Relaxed structures from a DFT study of a regular O atom near the interface of amorphous Al2O3 on amorphous InGaZn4O7

They can include metastable forms and reference structures, such as a clean host or a free molecule. Learned potentials proposed many of the starting structures, and made any amorphous part.

A reaction's end (Al52Ga11HIn11O155Zn44, charge +1), relaxed in r2SCAN:
274
Lattice="11 0 0 0 11 0 0 0 25.5228" pbc="T T T"
Al 3.613 1.357 0.009
Zn 3.556 4.391 0.039
Zn 0.537 1.33 0.158
O 5.502 3.892 0.156
O 8.542 7.757 0.165
Al 10.67 4.584 0.339
Zn 2.261 6.935 0.317
Zn 10.499 7.901 0.41
Zn 5.068 8.64 0.356
Ga 6.636 0.504 0.493
In 7.541 5.821 0.642
O 6.992 9.736 0.571
O 3.189 8.832 0.769
Zn 8.596 2.325 1.393
O 2.963 5.596 1.436
O 5.973 7.199 1.413
O 3.937 1.877 1.672
O 10.396 1.562 1.795
O 7.721 3.984 2.04
O 6.855 1.363 2.106
O 10.822 4.479 2.13
O 0.824 7.604 2.087
In 7.692 8.446 2.107
In 5.676 3.187 2.249
Zn 4.433 6.518 2.37
O 8.644 6.596 2.546
Zn 1.322 5.71 2.562
Zn 2.33 8.874 2.574
Zn 10.624 10.892 2.719
Ga 3.009 0.948 2.982
O 9.478 9.358 2.952
O 1.615 10.672 2.968
Zn 0.284 2.782 3.143
O 4.834 4.864 3.3
Zn 10.418 7.658 3.48
In 8.875 4.816 3.62
O 3.74 7.9 3.607
O 6.886 9.565 3.652
Zn 6.26 0.596 3.804
O 2.116 2.408 3.764
O 4.334 10.967 3.788
O 5.435 2.48 4.362
O 1.901 5.459 4.446
Zn 5.196 8.945 4.442
In 3.386 3.828 4.611
Ga 8.59 10.012 4.586
O 10.123 3.363 4.669
O 10.247 0.155 4.764
Zn 5.681 5.739 4.821
O 0.864 8.398 4.835
O 9.863 6.337 5.006
Zn 1.055 10.345 4.961
Zn 2.55 7.309 5.063
O 7.612 0.436 5.332
O 7.504 5.003 5.268
Zn 4.256 0.587 5.636
O 6.278 7.373 5.58
In 0.279 4.841 5.706
O 8.815 8.667 5.832
Zn 9.388 1.542 5.892
Ga 8.054 6.847 5.923
O 2.377 0.175 6.114
O 4.614 4.612 6.068
In 6.425 3.213 6.154
O 4.956 9.769 6.203
In 10.655 8.001 6.539
O 1.651 3.476 6.561
O 3.243 7.693 6.811
Zn 1.423 1.569 6.92
Zn 6.581 10.793 6.877
O 5.348 1.46 7.011
O 8.184 2.443 7.126
H 2.796 5.424 7.314
Zn 5.32 8.135 7.259
Zn 2.982 9.634 7.28
O 0.444 6.195 7.367
O 10.664 1.357 7.614
O 8.643 6.867 7.741
O 0.896 9.156 7.731
Zn 4.808 5.154 7.959
O 6.285 4.024 8.211
Zn 1.954 7.305 8.223
O 2.907 5.264 8.268
Ga 1.875 3.74 8.411
O 6.672 9.608 8.389
Zn 9.697 2.8 8.532
Zn 4.237 1.168 8.577
O 5.619 6.77 8.588
Zn 0.108 10.707 8.608
O 2.554 2.097 8.831
Zn 6.998 2.318 8.777
Zn 7.343 5.603 8.889
Zn 10.251 5.711 8.941
O 3.84 10.281 8.929
In 8.218 8.482 9.142
O 8.832 4.42 9.338
O 0.425 4.002 9.437
O 9.5 10.057 9.614
O 5.694 1.384 9.922
O 2.533 7.543 9.983
O 8.56 2.002 10.065
Zn 5.657 10.203 10.082
O 1.171 10.904 10.24
O 10.534 7.071 10.285
O 7.525 7.025 10.457
Zn 5.446 7.179 10.462
Ga 8.567 0.304 10.74
In 2.851 9.547 10.693
In 2.14 1.65 10.925
Ga 8.442 3.645 11.107
Ga 1.161 7.176 11.125
O 4.778 8.806 11.279
Zn 10.753 9.838 11.313
O 7.194 10.285 11.286
Ga 5.407 2.477 11.372
O 3.69 3.17 11.366
O 6.627 3.884 11.379
Zn 0.389 4.37 11.394
Zn 9.024 6.932 11.718
O 3.503 0.293 11.774
O 9.591 4.92 11.849
O 1.216 8.778 12.028
O 9.781 0.319 12.108
O 0.716 2.606 12.114
Zn 3.49 4.928 12.089
O 4.982 6.112 12.096
O 1.653 5.706 12.179
O 9.416 8.639 12.615
Zn 6.564 5.285 12.822
O 8.524 2.617 12.898
Ga 10.207 1.842 13.02
Zn 4.763 7.863 13.043
Zn 7.752 9.575 13.002
O 5.629 1.636 13.124
Al 4.104 0.524 13.384
O 8.05 6.24 13.65
Zn 0.024 8.645 13.681
Zn 9.704 5.293 13.802
O 3.002 7.532 13.893
Ga 7.162 2.389 14.112
Zn 1.536 2.74 14.13
O 2.847 4.472 14.145
Al 1.949 6.098 14.098
O 6.39 8.354 14.111
O 3.145 1.667 14.223
Zn 4.39 3.15 14.211
O 0.205 6.768 14.25
O 4.248 9.994 14.328
O 0.144 1.294 14.434
O 10.752 3.886 14.408
O 6.235 4.041 14.37
O 7.238 10.682 14.582
O 1.267 9.68 14.807
Al 2.868 8.937 14.94
Al 7.607 7.335 14.993
Al 5.818 9.794 15.251
Al 0.381 0.03 15.551
O 7.836 1.904 15.778
O 9.079 7.834 15.871
Al 8.154 0.194 15.979
O 4.362 5.701 16.025
O 1.775 5.952 15.961
O 9.736 10.43 15.953
Al 10.847 3.85 16.137
Al 5.936 4.803 16.072
Al 0.155 6.761 16.06
O 4.604 3.246 16.197
Al 2.999 4.451 16.17
O 6.821 6.405 16.237
O 1.575 3.253 16.251
O 5.354 0.181 16.549
O 10.124 5.458 16.636
O 3.199 8.413 16.582
O 6.388 8.919 16.696
O 7.423 4.183 16.992
Al 9.756 8.992 16.986
O 0.931 0.547 17.056
O 0.363 8.23 17.068
Al 4.873 1.784 17.153
O 9.902 2.918 17.231
Al 3.558 6.509 17.441
Al 1.65 2.002 17.533
Al 8.004 2.563 17.52
Al 8.579 5.383 17.572
O 7.76 0.01 17.723
Al 6.448 7.478 17.805
Al 1.949 8.672 17.831
O 3.088 4.755 17.947
O 3.31 1.538 17.954
Al 6.104 10.256 17.978
O 6.207 2.351 18.219
O 5.057 6.568 18.453
O 7.803 6.617 18.583
O 2.44 7.214 18.627
O 9.496 9.437 18.682
O 2.236 10.049 18.846
O 1.121 2.952 18.922
O 8.827 1.906 19.067
Al 10.228 3.087 19.096
O 9.18 4.577 19.116
O 5.995 8.834 19.08
Al 8.959 0.148 19.239
O 5.11 0.153 19.318
Al 3.346 0.351 19.267
Al 2.523 4.197 19.498
Al 5.765 3.107 19.733
O 3.96 3.112 20.106
O 6.468 4.701 20.069
O 1.137 5.309 20.059
Al 5.202 5.933 20.096
Al 10.014 8.504 20.074
Al 8.192 5.629 20.168
O 0.74 8.419 20.15
O 10.687 0.262 20.267
Al 2.023 6.972 20.331
Al 1.19 10.154 20.425
O 9.362 6.988 20.483
O 3.573 5.585 20.639
Al 5.044 8.649 20.568
O 7.769 10.82 20.553
O 2.456 0.431 20.801
Al 6.118 0.351 20.861
O 10.54 3.039 20.937
O 3.313 8.343 20.977
O 5.92 2.074 21.159
O 5.856 7.167 21.196
Al 0.563 4.383 21.415
O 9.525 9.194 21.65
Al 10.745 1.441 21.668
O 5.294 9.997 21.652
Al 4.268 2.632 21.848
O 2.176 3.778 22.04
O 8.358 5.56 22.037
O 1.825 6.647 22.137
Al 9.024 7.304 22.199
Al 8.409 10.492 22.226
O 0.954 10.074 22.369
O 9.233 1.14 22.521
Al 3.279 5.343 22.508
Al 2.349 0.327 22.589
Al 2.968 8.079 22.745
O 3.962 1.156 22.782
O 4.707 4.091 22.809
O 1.063 1.622 22.941
O 6.837 0.322 22.992
O 10.779 4.823 22.961
O 7.625 7.951 23.004
Al 5.967 7.228 23.082
O 4.202 6.837 23.166
Al 8.948 4.583 23.339
O 10.424 7.503 23.292
O 7.543 3.386 23.391
Al 10.612 9.321 23.375
Al 5.066 10.569 23.379
Al 7.891 1.668 23.54
O 3.256 9.851 23.489
Al 0.804 6.363 23.65
Al 1.631 3.276 23.764
O 8.962 9.959 23.899
Al 6.031 4.223 23.991
O 2.272 5.106 24.092
O 5.747 8.875 24.087
O 6.523 5.886 24.206
O 1.92 7.878 24.217
Al 7.694 8.9 24.549
O 3.011 2.748 24.74
Al 2.108 9.574 25.004
O 5.041 0.413 25.077
O 0.385 3.167 25.099
O 9.061 4.733 25.123
O 0.285 9.553 25.096
O 8.005 1.482 25.266
O 0.335 6.149 25.424
O 2.17 0.326 25.5

A reaction's end (Al52Ga11HIn11O155Zn44, charge +1), relaxed in r2SCAN:
274
Lattice="11 0 0 0 11 0 0 0 25.5228" pbc="T T T"
O 2.181 0.312 -0.001
Al 3.619 1.342 0.051
Zn 3.58 4.372 0.062
Zn 0.55 1.309 0.201
O 5.521 3.874 0.16
O 8.58 7.768 0.182
Al 10.675 4.588 0.346
Zn 2.347 6.89 0.252
Zn 5.081 8.648 0.356
Ga 6.647 0.492 0.5
Zn 10.539 7.912 0.464
O 7.004 9.726 0.574
In 7.56 5.838 0.651
O 3.194 8.8 0.772
Zn 8.645 2.252 1.424
O 5.988 7.221 1.404
O 2.989 5.594 1.453
O 3.973 1.846 1.718
O 10.441 1.532 1.851
O 7.792 3.932 2.036
O 6.878 1.327 2.124
O 10.835 4.484 2.148
O 0.818 7.624 2.15
In 7.733 8.461 2.121
In 5.75 3.177 2.23
Zn 4.462 6.543 2.368
Zn 1.33 5.745 2.548
O 8.57 6.57 2.555
Zn 2.346 8.887 2.598
Zn 10.767 10.884 2.861
Ga 3.036 0.931 3.041
O 9.516 9.387 2.978
O 1.692 10.665 2.993
Zn 0.352 2.78 3.128
O 4.924 4.887 3.268
In 8.941 4.804 3.588
Zn 10.508 7.77 3.608
O 3.777 7.911 3.623
O 6.907 9.59 3.655
O 2.16 2.419 3.811
O 4.354 0.006 3.934
Zn 6.273 0.619 3.855
O 5.511 2.529 4.352
O 1.966 5.438 4.428
Zn 5.235 8.952 4.436
In 3.497 3.834 4.519
Ga 8.618 10.027 4.6
O 10.215 3.357 4.7
O 10.279 0.178 4.827
Zn 5.749 5.708 4.827
O 9.947 6.302 4.987
O 0.918 8.401 4.968
Zn 2.581 7.305 5.063
O 7.582 4.971 5.265
O 7.654 0.454 5.354
O 6.366 7.345 5.548
Zn 0.921 10.344 5.531
In 0.371 4.858 5.685
O 8.885 8.608 5.744
Zn 4.201 0.553 5.77
Zn 9.491 1.683 5.82
Ga 8.144 6.821 5.855
O 4.613 4.614 6.059
In 6.482 3.195 6.157
O 5.092 9.711 6.248
O 2.446 0.103 6.506
H 1.307 2.598 6.609
O 1.727 3.48 6.678
In 10.688 7.902 6.65
O 3.286 7.631 6.822
Zn 6.671 10.798 6.917
O 5.425 1.434 7.014
O 8.271 2.434 7.15
Zn 5.638 8.099 7.26
Zn 3.352 9.481 7.326
O 0.582 6.114 7.406
O 0.312 9.666 7.454
O 10.866 1.571 7.589
O 8.767 6.862 7.696
Zn 4.674 5.085 7.932
Zn 1.601 0.565 8.218
O 6.258 4.005 8.16
Zn 2.359 6.733 8.209
Zn 10.149 10.938 8.232
O 6.842 9.535 8.409
O 5.612 6.694 8.547
Zn 4.382 1.256 8.624
Zn 9.779 2.891 8.553
Ga 1.971 3.723 8.558
Zn 7.095 2.393 8.811
Zn 7.295 5.579 8.851
Zn 10.255 5.7 8.93
O 2.689 2.112 9.029
O 3.977 10.343 8.964
O 3.102 5.061 9.082
In 8.431 8.407 9.215
O 8.8 4.463 9.333
O 0.401 3.994 9.427
O 2.329 7.756 9.785
O 9.387 10.189 9.762
O 5.805 1.427 9.957
O 1.312 0.047 10.102
O 8.633 2.047 10.095
Zn 5.766 10.194 10.09
O 10.376 7.2 10.168
O 7.524 7.02 10.446
Zn 5.528 7.219 10.406
In 2.909 9.588 10.677
Ga 8.511 0.442 10.985
Ga 1.033 7.311 10.985
In 2.241 1.71 11.133
Ga 8.464 3.693 11.117
Zn 3.45 5.115 11.229
O 4.799 8.796 11.236
Zn 10.895 10.14 11.19
O 6.646 3.94 11.33
Ga 5.481 2.495 11.413
Zn 0.434 4.41 11.389
O 7.117 10.436 11.463
O 3.778 3.212 11.571
O 3.559 0.269 11.826
O 9.632 4.96 11.838
Zn 8.957 6.937 11.784
O 1.157 8.886 11.935
O 1.684 5.826 11.981
O 4.928 6.122 11.959
O 9.888 0.442 12.174
O 0.756 2.689 12.181
O 9.356 8.64 12.631
O 8.453 2.591 12.85
Zn 6.474 5.312 12.779
Zn 4.742 7.83 12.999
O 5.675 1.633 13.134
Zn 7.714 9.533 13.066
Ga 10.207 2.013 13.161
Al 4.183 0.528 13.431
O 8.002 6.228 13.621
Zn 10.998 8.654 13.603
Zn 9.686 5.309 13.806
O 2.987 7.559 13.836
Zn 4.306 3.298 14.025
Al 1.978 6.103 14.014
Ga 7.127 2.44 14.127
O 6.334 8.307 14.125
O 3.208 1.679 14.222
Zn 1.585 2.697 14.19
O 2.709 4.457 14.191
O 0.196 6.713 14.171
O 6.19 4.083 14.328
O 4.238 9.983 14.346
O 0.225 1.257 14.431
O 10.489 3.716 14.384
O 7.203 10.632 14.619
O 1.23 9.627 14.791
Al 2.85 8.927 14.932
Al 7.581 7.308 14.988
Al 5.786 9.761 15.282
Al 0.369 10.987 15.55
O 7.812 1.897 15.759
O 9.077 7.808 15.842
O 1.768 6.016 15.934
O 9.711 10.42 15.948
Al 8.129 0.188 15.98
O 4.334 5.717 15.993
Al 0.131 6.752 16.011
O 4.575 3.258 16.131
Al 10.743 3.781 16.108
Al 2.939 4.472 16.121
Al 5.883 4.782 16.057
O 1.486 3.263 16.24
O 6.824 6.374 16.246
O 5.321 0.166 16.56
O 10.08 5.423 16.553
O 3.181 8.417 16.577
O 6.397 8.909 16.715
O 0.924 0.519 17.05
O 7.386 4.152 16.974
Al 9.732 8.973 16.976
Al 4.829 1.799 17.097
O 0.336 8.21 17.058
O 9.852 2.857 17.243
Al 3.528 6.508 17.417
Al 1.609 1.996 17.518
Al 7.956 2.534 17.533
Al 8.527 5.382 17.525
O 7.737 0.044 17.727
Al 6.425 7.472 17.816
Al 1.924 8.662 17.829
O 3.28 1.548 17.933
O 3.048 4.75 17.907
Al 6.083 10.266 17.993
O 6.153 2.346 18.198
O 5.033 6.552 18.439
O 7.787 6.615 18.575
O 2.427 7.208 18.625
O 9.468 9.438 18.67
O 2.225 10.043 18.843
O 1.089 2.945 18.909
O 8.777 1.919 19.11
Al 10.195 3.084 19.102
O 9.171 4.586 19.076
O 5.969 8.831 19.083
Al 8.939 0.155 19.248
O 5.087 0.15 19.331
Al 3.326 0.359 19.253
Al 2.498 4.187 19.46
Al 5.733 3.104 19.718
O 3.928 3.118 20.095
O 6.456 4.696 20.056
O 1.138 5.291 20.069
Al 8.192 5.623 20.149
Al 5.194 5.935 20.091
O 0.727 8.415 20.142
Al 9.999 8.506 20.062
O 10.671 0.261 20.261
Al 2.023 6.962 20.334
Al 1.181 10.149 20.422
O 9.35 6.989 20.47
O 3.569 5.59 20.642
Al 5.03 8.653 20.576
O 7.747 10.813 20.556
O 2.44 0.437 20.794
Al 6.099 0.359 20.872
O 10.538 3.04 20.943
O 3.299 8.344 20.98
O 5.89 2.082 21.151
O 5.848 7.169 21.198
Al 0.579 4.367 21.432
O 9.512 9.188 21.643
Al 10.741 1.437 21.671
O 5.285 9.997 21.663
Al 4.236 2.644 21.846
O 8.371 5.546 22.024
O 2.191 3.764 22.073
O 1.823 6.634 22.143
Al 9.023 7.299 22.19
Al 8.401 10.491 22.224
O 0.946 10.071 22.362
O 9.23 1.135 22.52
Al 3.283 5.344 22.516
Al 2.344 0.324 22.588
Al 2.962 8.083 22.745
O 3.951 1.16 22.782
O 4.709 4.092 22.817
O 6.83 0.333 22.992
O 1.057 1.619 22.951
O 10.794 4.812 22.978
O 7.632 7.93 23.019
Al 5.966 7.229 23.089
O 4.198 6.844 23.175
Al 8.956 4.583 23.34
O 10.424 7.496 23.284
O 7.554 3.383 23.401
Al 10.61 9.314 23.38
Al 5.063 10.573 23.387
Al 7.898 1.664 23.55
O 3.251 9.851 23.495
Al 0.798 6.364 23.658
Al 1.636 3.262 23.793
O 8.961 9.957 23.893
Al 6.041 4.218 23.991
O 2.29 5.108 24.117
O 5.754 8.88 24.085
O 6.52 5.884 24.216
O 1.914 7.879 24.212
Al 7.711 8.89 24.558
O 3.011 2.735 24.783
Al 2.112 9.567 25.018
O 5.046 0.409 25.09
O 0.389 3.156 25.131
O 9.075 4.758 25.119
O 0.29 9.551 25.096
O 8.019 1.471 25.276
O 0.361 6.154 25.45

A reaction's end (Al52Ga11HIn11O155Zn44, charge +1), relaxed in r2SCAN:
274
Lattice="11 0 0 0 11 0 0 0 25.5228" pbc="T T T"
O 2.169 0.311 0.01
Al 3.61 1.345 0.043
Zn 3.559 4.388 0.036
Zn 0.54 1.319 0.184
O 5.518 3.901 0.167
O 8.547 7.73 0.167
Al 10.672 4.572 0.355
Zn 2.248 6.946 0.363
Zn 10.507 7.894 0.423
Zn 5.082 8.63 0.371
Ga 6.641 0.492 0.499
In 7.538 5.796 0.641
O 6.998 9.722 0.575
O 3.203 8.826 0.789
Zn 8.607 2.31 1.412
O 2.981 5.584 1.446
O 6.006 7.178 1.421
O 3.937 1.878 1.702
O 10.41 1.556 1.828
O 6.853 1.366 2.11
O 7.749 3.986 2.07
O 0.868 7.596 2.094
In 7.739 8.43 2.103
O 10.834 4.466 2.154
In 5.687 3.191 2.256
Zn 4.45 6.516 2.367
Zn 1.342 5.699 2.581
O 8.726 6.612 2.596
Zn 2.359 8.884 2.616
Zn 10.698 10.886 2.766
O 9.527 9.358 2.942
Ga 3.031 0.951 3.038
O 1.656 10.666 3.044
Zn 0.323 2.769 3.157
O 4.879 4.881 3.318
Zn 10.462 7.662 3.51
In 8.942 4.815 3.64
O 3.787 7.893 3.623
O 6.929 9.542 3.635
Zn 6.275 0.574 3.8
O 2.139 2.42 3.814
O 4.37 10.967 3.813
O 5.404 2.498 4.377
Zn 5.25 8.94 4.441
O 1.945 5.446 4.453
In 3.438 3.837 4.63
Ga 8.633 9.987 4.575
O 10.19 3.344 4.729
O 10.284 0.146 4.78
Zn 5.733 5.777 4.814
O 0.916 8.365 4.848
O 9.954 6.287 5.081
Zn 2.6 7.289 5.073
Zn 1.048 10.322 5.131
O 7.654 0.433 5.265
O 7.553 5.006 5.271
O 6.348 7.382 5.593
Zn 4.278 0.541 5.686
Zn 9.405 1.584 5.786
In 0.382 4.819 5.763
O 8.909 8.635 5.801
Ga 8.122 6.857 5.924
In 6.397 3.26 6.13
O 4.639 4.671 6.092
O 2.418 0.245 6.183
O 5.087 9.8 6.183
In 10.752 7.952 6.592
O 1.841 3.575 6.676
O 3.273 7.733 6.825
Zn 6.669 10.857 6.867
Zn 1.477 1.652 6.998
O 8.067 2.326 7.041
O 5.36 1.495 7.062
Zn 5.364 8.227 7.257
Zn 2.778 9.59 7.394
O 0.599 6.156 7.459
O 0.763 9.482 7.5
O 10.675 1.539 7.622
O 8.752 6.895 7.754
Zn 4.797 5.235 7.933
O 6.346 4.095 8.188
Zn 2.372 6.817 8.232
Zn 9.403 2.774 8.349
O 6.765 9.695 8.413
Ga 2.212 3.833 8.478
O 5.677 6.84 8.536
Zn 4.188 1.099 8.561
Zn 0.057 10.856 8.639
Zn 6.812 2.306 8.748
O 2.554 2.088 8.89
Zn 7.404 5.617 8.876
Zn 10.278 5.808 8.94
O 3.843 10.234 8.902
O 3.242 5.164 9.108
In 8.304 8.534 9.146
O 8.989 4.405 9.289
H 0.154 3.35 9.577
O 0.722 4.131 9.617
O 9.53 10.131 9.671
O 2.399 7.702 9.881
O 5.615 1.367 9.955
O 8.453 2.02 10.019
Zn 5.691 10.228 10.085
O 10.476 7.124 10.314
O 1.178 10.986 10.254
O 7.581 7.032 10.408
Zn 5.556 7.279 10.408
In 2.854 9.604 10.693
Ga 8.553 0.356 10.782
In 2.173 1.696 11.012
Ga 8.445 3.633 11.099
Ga 1.117 7.276 11.091
Zn 3.511 5.136 11.227
O 4.781 8.84 11.249
O 6.625 3.915 11.301
O 7.209 10.291 11.313
Ga 5.412 2.491 11.392
Zn 10.789 9.979 11.402
O 3.709 3.209 11.488
Zn 0.452 4.482 11.695
O 3.51 0.305 11.808
O 9.59 4.921 11.842
Zn 9.002 6.966 11.76
O 4.979 6.153 11.952
O 9.775 0.44 12.134
O 0.7 2.647 12.139
O 1.779 5.815 12.099
O 1.218 8.837 12.05
O 9.428 8.672 12.648
Zn 6.498 5.296 12.766
O 8.45 2.63 12.866
Zn 4.757 7.859 12.993
Zn 7.758 9.59 13.03
O 5.646 1.629 13.11
Ga 10.174 1.962 13.127
Al 4.139 0.531 13.41
O 8.009 6.255 13.604
Zn 0.034 8.59 13.702
Zn 9.634 5.282 13.833
O 3.04 7.55 13.894
Ga 7.112 2.413 14.114
Zn 4.311 3.273 14.069
Al 2.039 6.093 14.068
O 6.363 8.345 14.1
Zn 1.566 2.671 14.184
O 2.717 4.424 14.234
O 0.231 6.67 14.219
O 3.195 1.67 14.253
O 6.191 4.072 14.321
O 4.245 9.995 14.336
O 0.195 1.233 14.41
O 10.534 3.731 14.38
O 7.218 10.667 14.591
O 1.254 9.63 14.84
Al 7.577 7.328 14.979
Al 2.878 8.936 14.957
Al 5.806 9.778 15.257
Al 0.367 10.991 15.562
O 7.812 1.901 15.757
O 9.071 7.809 15.836
O 9.712 10.411 15.949
Al 8.137 0.192 15.976
O 4.339 5.688 16.002
O 1.821 6.019 15.993
O 4.587 3.24 16.143
Al 10.752 3.768 16.112
Al 5.897 4.782 16.052
Al 0.175 6.721 16.051
Al 2.961 4.429 16.153
O 6.808 6.382 16.22
O 1.488 3.249 16.258
O 5.333 0.164 16.551
O 10.1 5.413 16.573
O 3.199 8.423 16.6
O 6.409 8.913 16.694
O 7.395 4.159 16.973
Al 9.731 8.962 16.976
O 0.898 0.534 17.065
Al 4.834 1.784 17.108
O 0.337 8.197 17.07
O 9.846 2.859 17.246
Al 3.508 6.491 17.408
Al 1.609 1.994 17.541
Al 7.955 2.533 17.532
Al 8.547 5.37 17.54
O 7.74 0.041 17.723
Al 6.418 7.463 17.793
Al 1.928 8.655 17.838
O 3.281 1.534 17.936
O 3.063 4.722 17.932
Al 6.088 10.256 17.98
O 6.16 2.342 18.201
O 5.025 6.549 18.428
O 7.782 6.607 18.561
O 2.42 7.195 18.629
O 9.468 9.433 18.67
O 2.219 10.041 18.844
O 1.086 2.939 18.931
O 8.775 1.913 19.11
Al 10.191 3.076 19.111
O 9.171 4.581 19.091
O 5.965 8.823 19.067
Al 8.94 0.149 19.247
O 5.09 0.142 19.324
Al 3.328 0.349 19.257
Al 2.503 4.184 19.491
Al 5.738 3.095 19.723
O 3.936 3.098 20.104
O 6.452 4.69 20.054
O 1.125 5.294 20.072
Al 5.185 5.927 20.075
O 0.723 8.411 20.144
Al 9.995 8.505 20.065
Al 8.179 5.623 20.152
O 10.67 0.255 20.264
Al 2.013 6.96 20.336
Al 1.179 10.144 20.424
O 9.332 6.992 20.469
O 3.562 5.573 20.636
Al 5.027 8.643 20.566
O 7.75 10.8 20.558
O 2.442 0.427 20.796
Al 6.101 0.342 20.864
O 10.52 3.032 20.952
O 3.298 8.336 20.982
O 5.903 2.066 21.153
O 5.846 7.157 21.183
Al 0.56 4.364 21.428
Al 10.736 1.429 21.674
O 9.521 9.185 21.651
O 5.288 9.983 21.661
Al 4.25 2.623 21.847
O 2.176 3.759 22.049
O 8.369 5.541 22.027
O 1.822 6.637 22.146
Al 9.024 7.291 22.193
Al 8.398 10.476 22.231
O 0.948 10.062 22.365
O 9.227 1.12 22.527
Al 3.276 5.332 22.508
Al 2.343 0.315 22.587
O 3.956 1.142 22.779
O 4.703 4.077 22.813
Al 2.963 8.067 22.754
O 1.057 1.609 22.949
O 6.83 0.314 23.004
O 10.782 4.806 22.977
O 7.623 7.937 22.998
Al 5.964 7.216 23.074
O 4.201 6.825 23.162
Al 8.95 4.571 23.341
O 10.426 7.487 23.29
O 7.544 3.372 23.397
Al 10.609 9.307 23.376
Al 5.061 10.562 23.388
O 3.249 9.842 23.5
Al 7.892 1.654 23.55
Al 0.81 6.35 23.665
Al 1.635 3.26 23.777
O 8.958 9.94 23.903
Al 6.031 4.212 23.987
O 2.273 5.089 24.097
O 5.747 8.861 24.093
O 6.529 5.874 24.195
O 1.929 7.86 24.236
Al 7.691 8.879 24.55
O 3.017 2.732 24.757
Al 2.114 9.562 25.021
O 5.038 0.406 25.092
O 0.392 3.155 25.12
O 9.063 4.716 25.131
O 0.289 9.538 25.096
O 8.014 1.473 25.279
O 0.334 6.137 25.44
